Relaxed structures: amorphous Zr92La8 oxynitride with 5% N

A learned potential made each cell by melting and quenching, and DFT then relaxed it at 0 K.

A cell of the glass, with its volume free (La3N3O62Zr31), relaxed in r2SCAN+rVV10:
99
Lattice="10.7949 0 0 0 10.7949 0 0 0 10.7949" pbc="T T T"
Zr 7.708 10.557 0.033
Zr 3.308 6.706 0.311
O 7.064 7.18 0.296
La 0.633 9.092 0.391
O 2.639 10.704 0.379
O 5.732 3.368 0.811
Zr 9.444 5.242 0.791
O 5.678 10.689 0.818
Zr 1.348 3.604 1.063
O 4.185 8.413 1.23
O 9.522 10.295 1.213
O 8.973 3.143 1.262
O 2.745 5.011 1.256
O 0.72 1.741 1.599
O 5.051 5.96 1.621
O 7.586 1.091 1.716
O 9.967 7.404 1.8
O 7.615 5.245 1.859
O 1.958 7.6 1.901
O 7.293 9.069 2.043
Zr 9.627 1.411 2.125
O 3.077 2.729 2.227
N 0.086 4.801 2.249
Zr 2.461 0.732 2.309
Zr 7.166 3.136 2.381
Zr 6.628 7.095 2.364
O 1.139 10.022 2.699
Zr 3.91 4.561 2.942
Zr 9.155 8.868 2.946
Zr 6.023 10.652 2.852
O 4.031 10.431 3.136
Zr 0.751 6.464 3.19
Zr 3.325 8.327 3.276
O 5.889 4.305 3.713
O 9.506 10.793 3.694
O 6.389 1.617 3.778
O 8.754 2.576 3.752
O 5.306 7.956 3.756
N 2.859 6.155 3.918
O 7.983 7.398 4.038
O 10.67 8.187 4.223
O 1.861 1.125 4.353
O 7.019 9.974 4.623
O 3.492 3.695 4.795
O 2.325 9.035 4.937
Zr 0.554 10.352 4.882
Zr 8.095 0.945 5.059
O 0.412 5.841 5.175
La 9.885 3.796 5.614
Zr 6.506 8.095 5.597
O 9.97 1.359 5.751
Zr 5.729 4.052 5.769
Zr 2.922 1.918 5.883
Zr 2.398 5.221 5.881
O 6.016 6.149 6.038
O 9.706 9.612 5.979
O 5.019 2.114 6.051
Zr 9.889 7.546 6.116
O 1.345 3.326 6.212
O 7.597 3.508 6.391
O 3.852 0.094 6.889
O 2.947 6.975 6.887
O 5.004 8.481 6.898
Zr 2.848 9.031 6.919
O 1.358 10.672 6.866
O 7.469 0.757 7.005
O 4.169 4.685 6.997
O 7.976 8.04 7.056
O 9.656 5.884 7.304
O 0.474 8.001 7.511
Zr 5.565 0.997 7.637
Zr 4.766 6.443 7.818
La 9.77 0.163 7.902
O 2.785 2.239 7.911
O 9.881 2.924 7.934
O 1.592 5.044 8.007
Zr 1.005 3.204 8.547
N 5.858 2.863 8.562
Zr 7.915 3.08 8.588
O 6.608 6.177 8.729
Zr 0.297 6.367 8.738
Zr 2.419 0.571 9.05
O 2.775 9.393 8.977
Zr 7.882 7.768 9.153
O 0.553 1.098 9.35
O 4.501 0.781 9.479
O 6.496 9.414 9.487
O 8.117 1.28 9.614
O 4.438 7.547 9.611
O 9.105 9.382 9.643
O 4.372 5.029 9.835
Zr 4.476 2.915 10.044
O 9.506 6.719 9.998
O 8.025 4.42 10.054
O 2.408 2.759 10.208
O 0.205 4.373 10.234
O 1.583 7.146 10.153
Zr 4.562 9.526 10.355
Zr 6.287 5.344 10.636

A cell of the glass, with its volume free (La3N3O62Zr31), relaxed in r2SCAN+rVV10:
99
Lattice="10.8199 0 0 0 10.8199 0 0 0 10.8199" pbc="T T T"
O 7.643 2.135 -0.001
O 2.272 10.606 0.042
Zr 6.294 3.759 0.061
O 4.04 5.285 0.249
O 3.775 8.022 0.334
O 10.014 10.74 0.34
O 2.662 2.426 0.482
O 9.674 7.185 0.624
Zr 5.876 9.11 0.671
Zr 0.832 1.255 0.879
O 1.076 8.58 1
O 7.601 10.006 0.966
O 6.228 6.891 1.063
O 4.528 10.603 1.146
O 10.082 2.609 1.258
O 5.213 2.44 1.356
Zr 8.103 6.072 1.431
O 1.63 4.711 1.621
Zr 0.676 6.58 1.654
Zr 2.902 9.445 1.847
O 7.055 4.316 1.96
Zr 4.356 6.522 2.036
Zr 10.202 9.481 2.017
Zr 3.536 3.027 2.315
O 9.876 5.362 2.446
La 7.63 1.489 2.46
O 4.936 8.527 2.508
N 1.001 10.658 2.524
O 2.551 7.305 2.615
O 1.519 2.39 2.948
Zr 10.641 3.567 3.033
O 4.304 4.702 2.953
O 8.956 10.368 3.322
O 7.878 6.712 3.42
N 0.001 7.762 3.378
O 3.839 1.716 3.9
O 9.315 2.471 3.937
N 3.092 9.78 3.988
O 6.286 10.487 3.996
Zr 2.051 0.734 4.191
La 6.448 4.794 4.241
O 6.626 2.483 4.346
O 4.942 6.731 4.351
Zr 1.757 8.038 4.518
Zr 5.072 8.849 4.55
Zr 9.487 6.498 4.565
O 10.796 4.774 4.79
Zr 8.169 9.94 5.125
Zr 5.465 1.187 5.337
O 2.04 6.294 5.413
O 8.216 5.3 5.783
O 9.352 8.197 5.778
O 6.751 8.613 5.834
O 3.585 8.21 5.934
O 9.767 0.029 6.18
O 7.275 0.569 6.219
O 2.114 0.796 6.185
O 3.16 4.196 6.22
Zr 3.996 6.225 6.242
O 1.139 8.993 6.175
La 8.827 2.346 6.385
Zr 1.175 4.656 6.464
O 5.606 4.898 6.51
O 4.863 10.26 6.539
O 5.279 2.294 6.917
O 0.336 2.807 6.863
Zr 2.884 9.858 7.074
Zr 10.249 9.27 7.303
Zr 7.319 5.54 7.637
O 0.228 5.886 7.646
O 5.514 7.203 7.575
Zr 6.274 9.17 7.812
Zr 4.431 3.714 7.908
Zr 1.432 1.61 8.105
O 8.484 3.964 8.214
O 3.392 5.752 8.274
O 8.216 9.655 8.305
O 1.081 10.31 8.342
O 8.427 6.928 8.426
O 3.316 0.727 8.528
O 3.271 8.559 8.647
O 9.018 1.439 8.712
O 2.431 3.379 8.659
O 10.699 8.278 9.084
O 5.878 5.035 9.172
Zr 10.086 6.344 9.36
Zr 4.578 6.828 9.52
O 5.007 2.715 9.643
O 6.09 8.222 9.674
O 5.996 10.732 9.653
O 0.425 1.951 9.797
Zr 8.139 0.121 9.913
Zr 9.393 3.079 9.935
Zr 1.66 8.81 9.866
O 0.044 4.526 10.058
Zr 4.183 1.002 10.318
Zr 2.093 4.566 10.36
O 1.474 6.561 10.367
O 8.258 4.837 10.608

A cell of the glass, with its volume free (La2N4O61Zr32), relaxed in r2SCAN+rVV10:
99
Lattice="10.7921 0 0 0 10.7921 0 0 0 10.7921" pbc="T T T"
O 0.074 1.7 0.117
Zr 1.654 5.149 0.218
O 10.421 8.513 0.232
O 2.363 8.579 0.186
O 10.616 4.354 0.275
O 8.484 3.028 0.533
O 8.166 5.812 0.648
O 4.756 9.738 0.763
O 3.026 1.017 0.947
Zr 6.616 2.436 0.944
O 6.618 7.996 0.942
O 8.246 10.313 0.909
Zr 8.684 7.735 1.248
O 5.1 5.769 1.333
Zr 4.224 7.752 1.332
O 2.56 6.461 1.6
O 0.576 10.486 1.655
Zr 1.274 1.819 1.798
O 2.287 3.746 1.76
Zr 1.074 8.57 1.812
Zr 9.359 4.48 1.943
O 5.037 3.075 2.077
O 10.318 6.574 2.154
N 6.173 0.835 2.271
Zr 4.037 0.183 2.422
O 10.507 2.885 2.581
Zr 3.908 4.764 2.607
O 3.095 9.094 2.699
O 9.099 8.863 2.899
O 7.807 3.198 2.996
Zr 7.677 10.482 3.04
O 7.913 6.594 3.363
O 9.448 0.677 3.472
O 2.241 0.993 3.454
O 4.671 7.038 3.47
O 0.654 8.442 3.835
Zr 6.102 2.394 3.888
O 6.333 9.31 4.058
O 5.089 4.101 4.213
O 9.992 4.72 4.153
Zr 9.838 6.93 4.311
O 4.603 1.023 4.435
O 2.834 5.332 4.357
Zr 6.375 7.215 4.444
Zr 9.519 2.534 4.451
Zr 10.34 10.035 4.623
O 7.24 0.882 4.845
La 2.614 8.013 5.134
O 0.617 2.51 5.18
Zr 1.222 4.507 5.207
Zr 2.754 1.103 5.474
O 9.165 8.708 5.485
N 0.589 6.508 5.624
O 6.375 5.63 5.695
O 1.131 10.353 5.818
O 8.152 3.2 5.921
Zr 4.397 4.803 5.947
Zr 5.812 10.311 5.879
O 3.835 9.977 5.951
O 9.666 0.829 6.051
N 3.129 3.134 6.136
O 6.123 8.218 6.429
O 8.747 6.412 6.501
O 3.839 6.611 6.639
O 5.884 1.304 7.136
Zr 8.001 1.328 7.147
O 7.563 10.127 7.119
O 1.208 4.64 7.221
Zr 7.551 4.802 7.188
O 2.275 1.018 7.54
Zr 10.617 6.1 7.547
Zr 0.266 0.61 7.616
O 5.496 4.232 7.594
Zr 8.148 8.255 7.556
O 10.256 8.129 8.02
Zr 2.317 3.1 8.087
Zr 4.745 7.723 8.111
O 2.805 8.494 8.246
O 0.386 2.517 8.33
O 9.338 4.761 8.412
O 7.699 2.939 8.466
O 6.778 6.523 8.49
Zr 5.595 2.58 8.753
O 5.348 9.562 8.795
N 9.262 0.852 8.877
O 3.779 2.105 9.214
Zr 1.13 8.267 9.325
O 0.831 10.323 9.295
O 0.872 6.317 9.421
Zr 9.588 3.006 9.596
O 2.71 4.383 9.633
O 8.041 8.716 9.561
La 3.341 10.68 9.63
O 4.658 7.135 10.053
O 6.237 1.111 10.201
O 6.014 3.923 10.347
Zr 6.338 5.918 10.512
Zr 6.572 9.804 10.467
Zr 10.006 10.697 10.641

A cell of the glass, with its volume free (La3N3O62Zr31), relaxed in r2SCAN+rVV10:
99
Lattice="10.93 0 0 0 10.93 0 0 0 10.93" pbc="T T T"
La 0.819 8.813 0.065
Zr 4.55 1.279 0.151
O 5.809 10.354 0.345
La 8.538 6.779 0.447
Zr 4.718 8.635 0.642
O 2.976 5.174 0.703
Zr 5.006 5.009 0.772
O 8.379 0.909 1.024
Zr 1.36 1.258 0.963
Zr 9.22 2.781 0.955
O 5.269 2.973 1.124
O 8.866 9.251 1.126
O 5.624 6.946 1.251
O 2.889 8.553 1.314
O 3.26 0.319 1.387
Zr 1.124 4.991 1.637
O 0.092 6.971 1.574
N 0.739 10.298 1.964
O 10.055 4.406 2.126
O 10.465 1.639 2.275
O 1.619 3.051 2.252
O 7.758 3.416 2.28
O 7.94 6.412 2.647
O 5.337 8.96 2.614
Zr 9.604 10.598 2.626
O 5.364 4.96 2.839
Zr 2.581 10.041 2.933
Zr 5.912 2.966 3.08
O 5.14 1.104 3.28
Zr 6.024 6.989 3.315
O 1.709 5.782 3.476
Zr 0.302 7.424 3.52
O 7.871 0.242 3.669
Zr 8.673 4.668 3.734
Zr 0.656 2.289 3.943
Zr 6.127 10.304 4.003
N 9.86 8.923 4.09
N 2.113 0.839 4.176
O 1.748 8.658 4.253
O 4.281 6.831 4.433
O 9.943 6.204 4.549
O 10.405 0.664 4.601
O 6.906 8.469 4.57
O 4.518 3.312 4.706
O 7.235 3.319 4.704
O 4.045 10.001 4.662
O 9.953 3.391 4.921
Zr 3.04 5.15 4.927
Zr 3.856 1.315 5.072
O 7.273 5.847 5.074
Zr 8.644 7.644 5.309
O 1.662 3.607 5.364
Zr 0.193 9.984 5.666
O 5.995 0.493 5.795
La 8.384 1.421 5.778
Zr 3.603 8.34 5.793
Zr 6.13 4.372 6.142
O 2.288 6.604 6.139
O 10.421 8.145 6.632
O 4.205 4.796 6.663
O 1.93 9.1 6.702
O 9.314 10.362 6.667
Zr 0.121 3.815 6.787
O 3.58 1.19 7.038
O 4.996 7.319 6.967
O 7.752 7.973 7.169
O 6.507 2.692 7.311
O 0.812 0.281 7.391
O 4.506 9.681 7.414
O 9.713 2.42 7.487
O 10.82 5.567 7.474
Zr 1.056 7.23 7.792
Zr 5.457 0.81 7.872
O 6.498 5.23 7.953
Zr 6.071 8.553 8.227
Zr 9.17 9.012 8.211
O 1.206 2.983 8.328
Zr 2.524 10.42 8.298
Zr 4.422 5.926 8.364
O 6.953 10.425 8.458
O 2.439 5.814 8.702
Zr 10.75 1.326 8.861
O 2.158 8.544 9.105
Zr 6.8 3.659 9.314
O 10.447 7.797 9.251
O 4.09 0.211 9.416
O 9.482 10.68 9.467
O 6.064 1.782 9.694
O 4.565 4.322 9.659
O 4.949 7.587 9.67
Zr 2.177 4.066 9.784
O 7.693 8.42 9.794
O 1.357 0.111 9.985
O 8.566 3.2 10.031
O 10.882 2.137 10.719
O 2.825 2.355 10.733
O 0.571 4.76 10.656
Zr 7.792 10.414 10.696
O 6.857 5.138 10.767

A cell of the glass, with its volume free (La3N3O62Zr31), relaxed in r2SCAN+rVV10:
99
Lattice="10.8945 0 0 0 10.8945 0 0 0 10.8945" pbc="T T T"
O 10.02 7.369 0.063
O 6.206 10.631 0.337
O 10.616 0.404 0.374
O 10.124 4.174 0.487
O 3.597 9.279 0.68
Zr 1.595 10.068 0.805
O 1.571 7.709 1.073
La 3.334 3.007 1.248
O 2.832 0.646 1.599
O 8.016 1.641 1.563
O 5.385 1.832 1.682
O 8.783 9.08 1.825
Zr 4.716 10.691 1.795
Zr 10.509 7.719 2
Zr 7.248 7.846 2.013
Zr 9.46 0.071 2.117
O 5.988 6.111 2.107
O 2.941 5.151 2.171
La 3.677 7.342 2.301
N 0.38 9.628 2.32
Zr 9.68 4.478 2.368
O 0.355 5.793 2.448
O 8.651 6.246 2.36
O 1.485 2.981 2.64
O 5.637 8.964 2.643
Zr 6.819 1.944 3.307
O 7.974 3.802 3.29
O 7.897 0.08 3.687
O 5.371 0.395 3.697
N 10.459 0.592 3.842
Zr 1.704 4.833 3.758
O 5.53 3.589 3.944
O 2.817 8.874 3.915
Zr 6.987 5.429 3.98
O 10.603 3.771 4.127
O 10.297 8.01 4.13
O 7.389 7.693 4.164
Zr 1.093 1.858 4.314
Zr 0.853 9.597 4.339
Zr 6.301 9.674 4.652
O 3.197 5.75 4.935
O 2.555 3.235 5.006
O 2.058 0.238 5.053
O 7.578 1.945 5.413
O 0.597 5.807 5.396
O 8.691 5.777 5.384
O 5.188 8.123 5.437
Zr 9.137 0.44 5.479
Zr 4.355 3.955 5.573
O 5.953 5.391 5.731
Zr 9.061 7.88 5.653
Zr 3.475 9.125 5.897
O 7.936 9.619 5.852
Zr 10.116 4.383 6.033
O 10.497 9.84 6.048
O 10.761 2.168 6.064
O 1.583 8.218 6.131
O 4.995 10.577 6.223
Zr 2.021 6.114 6.829
O 5.314 2.73 7.176
Zr 5.631 6.809 7.17
O 3.484 4.762 7.306
Zr 7.348 2.195 7.401
O 0.847 4.292 7.356
O 8.831 0.862 7.489
O 8.639 3.781 7.48
O 3.788 7.565 7.499
O 9.939 7.853 7.569
O 2.726 10.045 7.618
Zr 1.004 2.27 7.774
Zr 0.721 9.175 7.776
O 2.948 2.029 7.901
Zr 4.353 0.497 8.004
N 7.084 7.804 8.142
O 0.355 0.288 8.281
O 6.443 0.572 8.612
O 1.631 7.15 8.646
O 5.456 5.396 8.712
Zr 4.205 3.652 8.914
O 10.182 5.649 8.938
O 4.729 9.607 9.093
O 10.665 2.567 9.301
Zr 8.92 7.247 9.303
Zr 6.746 9.469 9.42
Zr 9.679 0.666 9.453
Zr 9.2 4.055 9.558
Zr 3.249 8.318 9.555
O 8.79 9.691 9.556
O 8.046 2.26 9.654
O 1.49 9.403 9.792
O 4.509 1.709 9.852
O 2.644 3.991 10.088
O 7.85 5.518 10.055
La 1.111 5.762 10.636
Zr 5.915 5.841 10.644
O 4.042 6.767 10.626
O 5.552 3.815 10.746
Zr 6.389 1.726 10.76
O 6.836 7.839 10.884

A cell of the glass, with its volume free (La3N3O62Zr31), relaxed in r2SCAN+rVV10:
99
Lattice="10.8018 0 0 0 10.8018 0 0 0 10.8018" pbc="T T T"
O 6.764 5 0.019
Zr 5.358 3.257 0.145
Zr 2.774 6.367 0.221
O 0.616 6.061 0.339
O 10.212 8.911 0.428
Zr 4.467 9.561 0.408
O 0.597 0.502 0.547
O 6.582 8.242 0.499
Zr 2.484 1.437 0.581
O 9.292 3.262 0.574
Zr 0.366 4.119 0.58
O 8.561 10.77 0.983
O 4.478 5.122 1.084
O 4.104 7.713 1.066
O 5.853 10.673 1.309
Zr 8.074 1.879 1.397
Zr 6.022 6.475 1.552
O 3.876 2.695 1.74
O 8.511 7.323 1.734
O 1.381 2.877 1.793
O 3.416 0.114 2.025
O 6.374 2.694 2.028
Zr 10.486 10.381 2.138
Zr 7.354 9.449 2.267
O 2.255 6.041 2.384
O 10.317 4.477 2.528
O 1.251 9.095 2.558
O 7.215 5.2 2.732
Zr 5.082 1.228 2.783
Zr 3.467 4.442 2.848
O 9.409 1.666 2.998
Zr 9.16 5.968 3.095
O 6.28 7.979 3.181
O 0.983 0.814 3.41
O 9.037 9.624 3.379
O 6.781 0.294 3.47
Zr 0.207 2.734 3.589
O 4.808 5.884 3.563
Zr 1.66 7.526 3.776
O 3.552 8.623 4.017
Zr 2.49 10.421 4.052
O 4.705 3.317 4.207
O 10.694 6.638 4.347
O 2.073 3.819 4.361
O 4.129 0.83 4.525
Zr 6.327 4.663 4.462
Zr 5.169 7.773 4.92
O 8.298 5.5 4.962
O 1.197 9.204 5.094
O 10.378 3.81 5.207
La 8.122 0.4 5.28
O 7.343 3.008 5.278
Zr 3.285 2.484 5.599
O 2.309 6.769 5.619
O 6.709 8.934 5.775
O 6.055 6.158 5.877
O 2.194 0.705 6.024
Zr 1.052 5.165 6.016
O 10.343 1.345 6.133
O 9.411 9.485 6.231
Zr 8.711 3.909 6.374
La 8.643 7.377 6.482
Zr 0.367 10.303 6.575
O 1.65 3.29 6.89
O 4.032 4.942 6.906
O 4.485 8.311 6.899
O 10.064 5.563 7.103
O 4.086 2.364 7.34
O 6.966 0.375 7.481
O 7.449 4.725 7.824
Zr 2.785 7.473 7.758
Zr 6.299 9.195 7.844
N 1.717 5.679 7.936
O 1.766 9.389 7.87
Zr 5.592 5.672 7.968
Zr 0.176 2.23 8.073
O 8.911 2.608 8.064
La 3.502 0.38 8.264
O 6.965 7.354 8.266
Zr 2.99 3.971 8.483
N 10.427 0.316 8.667
O 10.051 8.063 8.73
Zr 8.194 0.743 9.033
O 4.949 4.077 9.147
Zr 0.095 6.254 9.087
O 4.056 6.587 9.167
O 1.894 2.065 9.259
O 10.608 4.006 9.346
O 4.948 9.644 9.26
O 7.819 9.584 9.295
Zr 8.25 4.076 9.709
O 1.771 7.679 9.691
Zr 0.675 9.659 9.842
O 8.985 6.029 9.975
N 7.204 2.208 10.219
O 4.251 1.589 10.312
Zr 8.551 7.966 10.405
O 2.652 10.266 10.384
O 2.428 4.361 10.498
